Relaxed surfaces of Ag2MgSiSe3S (Cm)

Miller indices refer to the conventional cell with roughly a = 8.1 Å, b = 8.2 Å, c = 7.2 Å, beta = 123.7°. A slab's termination, or an adsorbate's site, needn't be the most stable one. Unless it was free, the lattice is the bulk crystal's, which may come from another functional.

A (001) slab (6 Ag, 3 Mg, 3 S, 9 Se and 3 Si atoms), relaxed in r2SCAN with the first 14 atoms held:
24
Lattice="5.6899 0 0 -0.0672 5.6895 0 0 0 32.3646" pbc="T T F"
S 2.962 2.997 11.52
Se 5.478 5.543 11.662
Ag 4.18 1.55 13.188
Ag 1.501 4.198 13.188
Se 2.738 0.153 14.912
Se 0.12 2.739 14.912
Si 1.403 1.42 16.267
Mg 4.264 4.314 16.29
S 0.173 0.175 17.508
Se 2.689 2.721 17.651
Ag 4.402 1.376 19.176
Ag 1.324 4.417 19.176
Se 5.571 3.02 20.9
Se 2.954 5.606 20.9
Ag 4.258 1.403 8.365
Se 0.035 3.258 8.872
Se 2.676 5.276 8.871
Mg 1.424 1.451 10.254
Si 4.188 4.251 10.277
Mg 1.464 1.483 22.313
Si 4.224 4.277 22.267
S 2.821 3.25 23.536
Se 0.032 5.316 23.702
Ag 4.283 1.501 24.059

A (010) slab (6 Ag, 3 Mg, 3 S, 9 Se and 3 Si atoms), relaxed in r2SCAN:
24
Lattice="7.1836 0 0 -2.7651 6.6679 0 0 0 26.2613" pbc="T T F"
Se 2.704 0.791 7.109
Ag 0.422 0.44 7.907
Se 1.052 4.322 8.759
Si 0.797 6.611 8.959
S 5.595 0.789 9.102
Mg -1.037 3.119 9.584
Ag 0.011 0.038 10.937
Se 2.561 0.631 10.934
Ag 1.883 3.217 10.976
Se 4.559 4.029 11.329
Se 5.97 1.01 13.131
Si 5.761 3.306 13.131
S 0.637 3.969 13.131
Mg 0.876 6.463 13.131
Se 4.559 4.029 14.933
Ag 0.011 0.038 15.324
Se 2.561 0.631 15.327
Ag 1.883 3.217 15.285
Mg -1.037 3.119 16.677
S 5.595 0.789 17.16
Si 0.797 6.611 17.302
Se 1.052 4.322 17.502
Ag 0.422 0.44 18.354
Se 2.704 0.791 19.152

A (001) slab (6 Ag, 3 Mg, 3 S, 9 Se and 3 Si atoms), relaxed in r2SCAN with the first 12 atoms held:
24
Lattice="5.6899 0 0 -0.0672 5.6895 0 0 0 30.6407" pbc="T T F"
Ag 4.357 1.331 11.464
Ag 1.28 4.373 11.464
Se 5.527 2.975 13.188
Se 2.909 5.562 13.188
Si 4.193 4.243 14.543
Mg 1.43 1.447 14.566
S 2.962 2.997 15.784
Se 5.478 5.543 15.927
Ag 4.18 1.55 17.452
Ag 1.501 4.198 17.452
Se 2.738 0.153 19.176
Se 0.12 2.739 19.176
Se 2.66 0.134 7.222
Se 0.103 2.662 7.222
Mg 4.221 4.271 8.531
Si 1.364 1.38 8.578
S 0.123 0.124 9.852
Se 2.657 2.688 10.003
Si 1.367 1.383 20.505
Mg 4.176 4.225 20.54
S 0.107 0.108 21.704
Se 2.614 2.645 22.054
Ag 4.206 1.047 23.354
Ag 0.997 4.218 23.354

A (110) slab (12 Ag, 6 Mg, 6 S, 18 Se and 6 Si atoms), relaxed in r2SCAN with the first 22 atoms held:
48
Lattice="7.1836 0 0 -2.7651 10.4869 0 0 0 29.8395" pbc="T T F"
Se 6.045 3.784 11.486
Se 1.071 9.027 11.486
Mg 3.673 3.075 12.346
Mg -1.301 8.318 12.346
Se 0.334 0.036 13.141
Se 2.543 5.28 13.141
Ag -0.003 4.787 13.671
Ag 2.206 10.03 13.671
S 3.485 1.492 14.268
S -1.489 6.735 14.268
Si 1.484 0.999 14.866
Si 3.693 6.243 14.866
Se 0.334 2.876 15.481
Se 2.543 8.12 15.481
Ag 4.971 2.451 16.066
Ag -0.003 7.695 16.066
Se 3.836 4.788 16.632
Se -1.139 10.031 16.632
Mg 1.464 4.079 17.493
Mg 3.673 9.322 17.493
Se 5.308 1.04 18.288
Se 0.334 6.283 18.288
Se 0.035 9.653 7.738
Se 4.81 4.604 7.878
Ag -2.151 9.271 8.938
Ag 2.445 4.308 8.988
S 0.635 5.92 8.985
S 5.802 0.329 9.056
Mg 5.018 2.563 9.245
Si 0.997 10.284 9.579
Si -1.256 5.423 9.689
Se 2.7 1.885 10.275
Se 4.659 7.175 10.441
Ag 0.102 1.357 10.878
Ag 2.068 6.621 10.879
Ag 4.958 5.607 18.913
Ag 2.643 0.154 19.065
S 1.403 2.403 19.263
S 3.422 7.813 19.412
Si 6.594 2.162 20.036
Si 1.461 6.974 20.155
Mg 2.411 10.002 20.434
Ag 2.998 3.842 20.562
Se 5.527 3.944 20.841
Ag -2.115 9.179 20.752
Se 0.346 8.824 21.048
Se 6.76 0.798 21.857
Se 1.784 5.705 21.873

A (11-1) slab (12 Ag, 6 Mg, 6 S, 18 Se and 6 Si atoms), relaxed in r2SCAN with the first 22 atoms held:
48
Lattice="7.2185 0 0 2.7517 10.4665 0 0 0 29.7949" pbc="T T F"
Se 2.55 4.111 11.506
Se 7.535 9.345 11.506
Mg 5.945 1.055 12.332
Mg 3.711 6.288 12.332
S 0.954 0.341 13.203
S 5.939 5.574 13.203
Ag 2.242 2.479 13.567
Ag 7.227 7.712 13.567
Se 4.784 2.292 14.304
Se 2.55 7.525 14.304
Si 5.888 4.214 14.863
Si 3.654 9.447 14.863
Se 8.056 3.741 15.439
Se 5.823 8.975 15.439
Ag 4.475 0.591 16.31
Ag 2.242 5.825 16.31
Se 4.784 5.138 16.638
Se 9.769 10.371 16.638
Mg 0.96 2.082 17.463
Mg 5.945 7.315 17.463
S 3.187 1.367 18.335
S 8.172 6.6 18.335
S 3.886 4.697 8.011
S 8.85 9.567 8.039
Se 2.566 1.583 8.746
Ag 7.354 1.033 8.964
Se 7.805 6.404 8.965
Ag 5.279 6.4 9.114
Mg 4.631 0.411 9.364
Si 3.625 3.475 9.592
Si 8.782 8.258 9.714
Se 5.778 2.666 10.332
Se 3.725 8.035 10.463
Ag 4.878 10.417 10.903
Ag 7.24 5.051 11.104
Ag 9.535 8.822 18.746
Ag 4.194 3.702 18.793
Se 6.829 3.287 19.247
Se 4.948 8.59 19.442
Si 8.068 5.063 19.992
Si 3.266 0.205 20.132
Mg 7.254 7.904 20.508
Se 8.226 10.188 20.627
Ag 4.597 6.245 20.691
Se 2.832 4.476 20.832
Ag 7.542 1.519 20.92
Se 6.958 5.843 21.819
Se 2.392 0.739 22.057
